Relaxed structures: R-3m RbLaO2(10-14) on Fd-3m Ge(110)

3 cells of RbLaO2(10-14) on 4 of Ge(110), with [20-2-1] along [1-10]; the film is strained by +2.8% and +1.3% in the plane and −1.4% along its normal. The learned potential PET-MAD placed the film on the substrate, for up to three pairs of terminations. DFT then relaxed up to 6 Å on each side of the interface, with the rest of the substrate held and the rest of the film rigid, and the same atoms of each slab alone.

The interface (88 Ge, 8 H, 21 La, 42 O and 21 Rb atoms), relaxed in r2SCAN+rVV10:
180
Lattice="8.0016 0 0 0 11.316 0 0 0 53.76" pbc="T T F"
H 0.011 1.942 6.611
H 4.012 1.942 6.611
H 2.002 5.136 6.607
H 6.002 5.136 6.607
H 0.011 7.6 6.611
H 4.012 7.6 6.611
H 2.002 10.794 6.607
H 6.002 10.794 6.607
Ge 0.004 2.852 7.853
Ge 4.005 2.852 7.853
Ge 2.004 4.229 7.852
Ge 6.005 4.229 7.852
Ge 0.004 8.509 7.853
Ge 4.005 8.509 7.853
Ge 2.004 9.887 7.852
Ge 6.005 9.887 7.852
Ge 2.004 0.001 9.824
Ge 6.005 0.001 9.824
Ge 0.004 1.418 9.824
Ge 4.005 1.418 9.824
Ge 2.004 5.659 9.824
Ge 6.005 5.659 9.824
Ge 0.004 7.076 9.824
Ge 4.005 7.076 9.824
Ge 0.002 2.829 11.826
Ge 4.003 2.829 11.826
Ge 2.003 4.246 11.826
Ge 6.004 4.246 11.826
Ge 0.002 8.487 11.826
Ge 4.003 8.487 11.826
Ge 2.003 9.904 11.826
Ge 6.004 9.904 11.826
Ge 2 0 13.827
Ge 6.001 0 13.827
Ge 0 1.414 13.827
Ge 4.001 1.414 13.827
Ge 2 5.658 13.827
Ge 6.001 5.658 13.827
Ge 0 7.073 13.827
Ge 4.001 7.073 13.827
Ge 0 2.829 15.827
Ge 4.001 2.829 15.827
Ge 2 4.244 15.827
Ge 6.001 4.244 15.827
Ge 0 8.487 15.827
Ge 4.001 8.487 15.827
Ge 2 9.902 15.827
Ge 6.001 9.902 15.827
Ge 2 0 17.828
Ge 6.001 0 17.828
Ge 0 1.414 17.828
Ge 4.001 1.414 17.828
Ge 2 5.658 17.828
Ge 6.001 5.658 17.828
Ge 0 7.073 17.828
Ge 4.001 7.073 17.828
Ge 0 2.829 19.828
Ge 4.001 2.829 19.828
Ge 2 4.244 19.828
Ge 6.001 4.244 19.828
Ge 0 8.487 19.828
Ge 4.001 8.487 19.828
Ge 2 9.902 19.828
Ge 6.001 9.902 19.828
Ge 2 0 21.828
Ge 6.001 0 21.828
Ge 0 1.414 21.828
Ge 4.001 1.414 21.828
Ge 2 5.658 21.828
Ge 6.001 5.658 21.828
Ge 0 7.073 21.828
Ge 4.001 7.073 21.828
Ge 3.986 2.85 23.809
Ge 7.988 2.829 23.785
Ge 6.007 4.236 23.793
Ge 1.985 4.252 23.827
Ge 7.987 8.512 23.82
Ge 4.035 8.402 23.915
Ge 2.005 9.898 23.887
Ge 5.977 9.922 23.864
Ge 0.097 7.066 25.767
Ge 5.882 0.12 25.871
Ge 1.903 0.168 25.873
Ge 3.909 1.579 25.892
Ge 7.845 1.588 25.884
Ge 6.271 5.423 25.916
Ge 2.053 5.582 25.884
Ge 4.162 6.854 25.909
Ge 1.922 9.519 27.282
Ge 7.558 3.62 27.38
Ge 5.927 9.526 27.356
Ge 7.945 8.244 27.973
Ge 3.925 8.255 27.967
Ge 3.325 2.602 28.057
Ge 1.783 4.62 28.157
Ge 5.489 3.44 28.746
Rb 0.284 1.747 30.523
O 5.648 3.635 30.495
Rb 7.772 5.822 30.781
La 3.7 5.58 31.083
Rb 7.924 9.43 31.116
O 5.428 11.053 31.146
La 3.934 1.517 31.226
O 5.298 7.254 31.222
La 3.97 9.183 31.214
O 2.462 3.471 31.419
O 2.253 7.354 31.426
O 2.352 11.145 31.385
O 3.635 5.445 33.44
O 3.719 1.648 33.546
Rb 6.162 3.593 33.622
O 3.642 9.219 33.556
La 2.05 3.558 33.736
La 2.017 7.334 33.782
Rb 6.035 7.305 33.822
La 2.043 11.104 33.794
Rb 6.112 11.122 33.82
O 0.472 1.677 33.983
O 0.448 5.431 33.985
O 0.462 9.235 34
O 1.831 3.552 36.209
O 1.831 7.324 36.209
O 1.831 11.096 36.209
La 0.229 1.677 36.43
Rb 4.226 1.682 36.432
La 0.229 5.449 36.43
Rb 4.226 5.454 36.432
La 0.229 9.221 36.43
Rb 4.226 9.226 36.432
O 6.623 3.576 36.65
O 6.623 7.348 36.65
O 6.623 11.12 36.65
O 0.001 1.666 38.859
O 0.001 5.438 38.859
O 0.001 9.21 38.859
Rb 2.397 3.568 39.082
La 6.401 3.563 39.08
Rb 2.397 7.34 39.082
La 6.401 7.335 39.08
Rb 2.397 11.112 39.082
La 6.401 11.107 39.08
O 4.793 1.69 39.301
O 4.793 5.462 39.301
O 4.793 9.234 39.301
O 6.173 3.552 41.51
O 6.173 7.324 41.51
O 6.173 11.096 41.51
Rb 0.567 1.682 41.733
La 4.571 1.677 41.73
La 4.571 5.449 41.73
Rb 0.567 5.454 41.733
Rb 0.567 9.226 41.733
La 4.571 9.221 41.73
O 2.964 3.576 41.951
O 2.964 7.348 41.951
O 2.964 11.12 41.951
O 4.365 1.682 44.172
O 4.365 5.454 44.172
O 4.365 9.226 44.172
Rb 6.711 3.569 44.345
Rb 6.711 7.341 44.345
Rb 6.711 11.113 44.345
La 2.79 3.568 44.414
La 2.79 7.34 44.414
La 2.79 11.112 44.414
O 1.157 1.685 44.611
O 1.157 5.457 44.611
O 1.157 9.229 44.611
O 2.525 3.565 46.761
O 2.525 7.337 46.761
O 2.525 11.109 46.761
La 0.845 1.686 46.919
La 0.845 5.458 46.919
La 0.845 9.23 46.919
O 7.405 3.562 47.025
O 7.405 7.334 47.025
O 7.405 11.106 47.025
Rb 4.903 1.68 47.198
Rb 4.903 5.452 47.198
Rb 4.903 9.224 47.198

The strained slab of R-3m RbLaO2(10-14) alone (21 La, 42 O and 21 Rb atoms), relaxed in r2SCAN+rVV10:
84
Lattice="8.0016 0 0 0 11.316 0 0 0 30.24" pbc="T T F"
Rb 7.947 1.661 7.043
Rb 7.947 5.433 7.043
Rb 7.947 9.204 7.043
O 5.441 3.547 7.165
O 5.441 7.319 7.165
O 5.441 11.091 7.165
La 3.994 1.661 7.275
La 3.994 5.433 7.275
La 3.994 9.205 7.275
O 2.334 3.545 7.422
O 2.334 7.317 7.422
O 2.334 11.089 7.422
O 3.703 1.66 9.575
O 3.703 5.432 9.575
O 3.703 9.204 9.575
La 2.063 3.546 9.79
La 2.063 7.318 9.79
La 2.063 11.09 9.79
Rb 6.117 3.548 9.854
Rb 6.117 7.32 9.854
Rb 6.117 11.092 9.854
O 0.492 1.66 10.012
O 0.492 5.432 10.012
O 0.492 9.204 10.012
O 1.875 3.537 12.247
O 1.875 7.309 12.247
O 1.875 11.081 12.247
La 0.273 1.662 12.468
Rb 4.27 1.667 12.47
La 0.273 5.434 12.468
Rb 4.27 5.439 12.47
La 0.273 9.206 12.468
Rb 4.27 9.211 12.47
O 6.667 3.561 12.688
O 6.667 7.333 12.688
O 6.667 11.105 12.688
O 0.045 1.651 14.897
O 0.045 5.423 14.897
O 0.045 9.195 14.897
La 6.445 3.548 15.118
Rb 2.441 3.553 15.12
Rb 2.441 7.325 15.12
La 6.445 7.32 15.118
Rb 2.441 11.097 15.12
La 6.445 11.092 15.118
O 4.837 1.675 15.338
O 4.837 5.447 15.338
O 4.837 9.219 15.338
O 6.217 3.537 17.547
O 6.217 7.309 17.547
O 6.217 11.081 17.547
Rb 0.611 1.667 17.77
La 4.615 1.662 17.768
Rb 0.611 5.439 17.77
La 4.615 5.434 17.768
Rb 0.611 9.211 17.77
La 4.615 9.206 17.768
O 3.007 3.561 17.989
O 3.007 7.333 17.989
O 3.007 11.105 17.989
O 4.409 1.667 20.21
O 4.409 5.439 20.21
O 4.409 9.211 20.21
Rb 6.755 3.554 20.383
Rb 6.755 7.326 20.383
Rb 6.755 11.098 20.383
La 2.833 3.553 20.451
La 2.833 7.325 20.451
La 2.833 11.097 20.451
O 1.201 1.67 20.649
O 1.201 5.441 20.649
O 1.201 9.213 20.649
O 2.569 3.55 22.799
O 2.569 7.322 22.799
O 2.569 11.094 22.799
La 0.888 1.671 22.957
La 0.888 5.443 22.957
La 0.888 9.215 22.957
O 7.449 3.547 23.063
O 7.449 7.319 23.063
O 7.449 11.091 23.063
Rb 4.947 1.665 23.236
Rb 4.947 5.437 23.236
Rb 4.947 9.209 23.236
